Relaxed structures: Ag4Au2TaNbS8

In Ag4Au2TaNbS8, a fraction x of the S atoms was replaced by Se. Every composition used one cell of 16 atoms with 8 of these sites, and the atoms and the lattice relaxed.

Ag4Au2TaNbSe3S5 (Pm), relaxed in PBEsol:
{"group": "Pm", "cell": {"a": 5.868, "b": 8.653, "c": 8.358, "beta": 90.85}, "sites": [["Ag", "2c", 0.4921, 0.2493, 0.7496], ["Ag", "2c", 0.5004, 0.2504, 0.2491], ["Au", "1a", 0.0029, 0, 0.0015], ["Au", "1b", 0.9951, 0.5, 0.4948], ["Nb", "1a", 0.502, 0, 0.9999], ["S", "1b", 0.7189, 0.5, 0.2705], ["S", "2c", 0.2662, 0.2795, 0.4962], ["S", "2c", 0.2717, 0.2204, 0.9989], ["Se", "1a", 0.739, 0, 0.7545], ["Se", "1a", 0.7465, 0, 0.247], ["Se", "1b", 0.7396, 0.5, 0.7448], ["Ta", "1b", 0.4952, 0.5, 0.4993]]}

Ag4Au2TaNbSe3S5 (Pm), relaxed in r2SCAN+SOC:
{"group": "Pm", "cell": {"a": 5.901, "b": 8.845, "c": 8.52, "beta": 90.89}, "sites": [["Ag", "2c", 0.4926, 0.2491, 0.7498], ["Ag", "2c", 0.5016, 0.2495, 0.2489], ["Au", "1a", 0.0012, 0, 0.0013], ["Au", "1b", 0.9935, 0.5, 0.495], ["Nb", "1a", 0.5021, 0, 0.9998], ["S", "1b", 0.7162, 0.5, 0.2746], ["S", "2c", 0.2681, 0.2842, 0.4963], ["S", "2c", 0.2733, 0.216, 0.9989], ["Se", "1a", 0.7375, 0, 0.7582], ["Se", "1a", 0.746, 0, 0.2431], ["Se", "1b", 0.7373, 0.5, 0.7409], ["Ta", "1b", 0.4949, 0.5, 0.4995]]}

Ag4Au2TaNbSe4S4 (Pmm2), relaxed in PBEsol:
{"group": "Pmm2", "cell": {"a": 8.332, "b": 8.73, "c": 5.883}, "sites": [["Ag", "4i", 0.2492, 0.249, 0.495], ["Au", "1a", 0, 0, 0.9991], ["Au", "1d", 0.5, 0.5, 0.9981], ["Nb", "1a", 0, 0, 0.4981], ["S", "2g", 0, 0.2183, 0.2681], ["S", "2h", 0.5, 0.2822, 0.2698], ["Se", "2e", 0.2466, 0, 0.7386], ["Se", "2f", 0.2534, 0.5, 0.7366], ["Ta", "1d", 0.5, 0.5, 0.4985]]}

Ag4Au2TaNbSe4S4 (Pmm2), relaxed in r2SCAN+SOC:
{"group": "Pmm2", "cell": {"a": 8.492, "b": 8.926, "c": 5.915}, "sites": [["Ag", "4i", 0.249, 0.2486, 0.4961], ["Au", "1a", 0, 0, 0.9972], ["Au", "1d", 0.5, 0.5, 0.9955], ["Nb", "1a", 0, 0, 0.498], ["S", "2g", 0, 0.2139, 0.2695], ["S", "2h", 0.5, 0.2869, 0.2719], ["Se", "2e", 0.2429, 0, 0.7374], ["Se", "2f", 0.2573, 0.5, 0.7344], ["Ta", "1d", 0.5, 0.5, 0.4985]]}

Ag4Au2TaNbSe7S (Pm), relaxed in PBEsol:
{"group": "Pm", "cell": {"a": 5.938, "b": 8.566, "c": 8.673, "beta": 90.91}, "sites": [["Ag", "2c", 0.4966, 0.2496, 0.7496], ["Ag", "2c", 0.5057, 0.2507, 0.2493], ["Au", "1a", 0.004, 0, 0.0019], ["Au", "1b", 0.9969, 0.5, 0.4942], ["Nb", "1a", 0.5039, 0, 0.0001], ["S", "1b", 0.7191, 0.5, 0.2807], ["Se", "1a", 0.7393, 0, 0.7656], ["Se", "1a", 0.7473, 0, 0.2366], ["Se", "1b", 0.7406, 0.5, 0.7339], ["Se", "2c", 0.2593, 0.2613, 0.4959], ["Se", "2c", 0.2646, 0.2383, 0.9989], ["Ta", "1b", 0.4966, 0.5, 0.4994]]}

Ag4Au2TaNbSe7S (Pm), relaxed in r2SCAN+SOC:
{"group": "Pm", "cell": {"a": 5.968, "b": 8.739, "c": 8.856, "beta": 90.93}, "sites": [["Ag", "2c", 0.496, 0.2495, 0.75], ["Ag", "2c", 0.5057, 0.25, 0.249], ["Au", "1a", 0.0042, 0, 0.0016], ["Au", "1b", 0.9981, 0.5, 0.4939], ["Nb", "1a", 0.504, 0, 0.0001], ["S", "1b", 0.7165, 0.5, 0.2852], ["Se", "1a", 0.7377, 0, 0.7697], ["Se", "1a", 0.7465, 0, 0.2323], ["Se", "1b", 0.7384, 0.5, 0.7294], ["Se", "2c", 0.2613, 0.2655, 0.496], ["Se", "2c", 0.266, 0.2344, 0.9991], ["Ta", "1b", 0.4964, 0.5, 0.4996]]}

Ag4Au2TaNbSe8 (P-4m2), relaxed in PBEsol:
{"group": "P-4m2", "cell": {"a": 8.651, "c": 5.955}, "sites": [["Ag", "4i", 0.2491, 0.2491, 0.5], ["Au", "1a", 0, 0, 0], ["Au", "1b", 0.5, 0.5, 0], ["Nb", "1d", 0, 0, 0.5], ["Se", "4j", 0, 0.2357, 0.261], ["Se", "4k", 0.2645, 0.5, 0.7372], ["Ta", "1c", 0.5, 0.5, 0.5]]}

Ag4Au2TaNbSe8 (P-4m2), relaxed in r2SCAN+SOC:
{"group": "P-4m2", "cell": {"a": 8.829, "c": 5.985}, "sites": [["Ag", "4i", 0.2488, 0.2488, 0.5], ["Au", "1a", 0, 0, 0], ["Au", "1b", 0.5, 0.5, 0], ["Nb", "1d", 0, 0, 0.5], ["Se", "4j", 0, 0.2317, 0.2622], ["Se", "4k", 0.2688, 0.5, 0.735], ["Ta", "1c", 0.5, 0.5, 0.5]]}
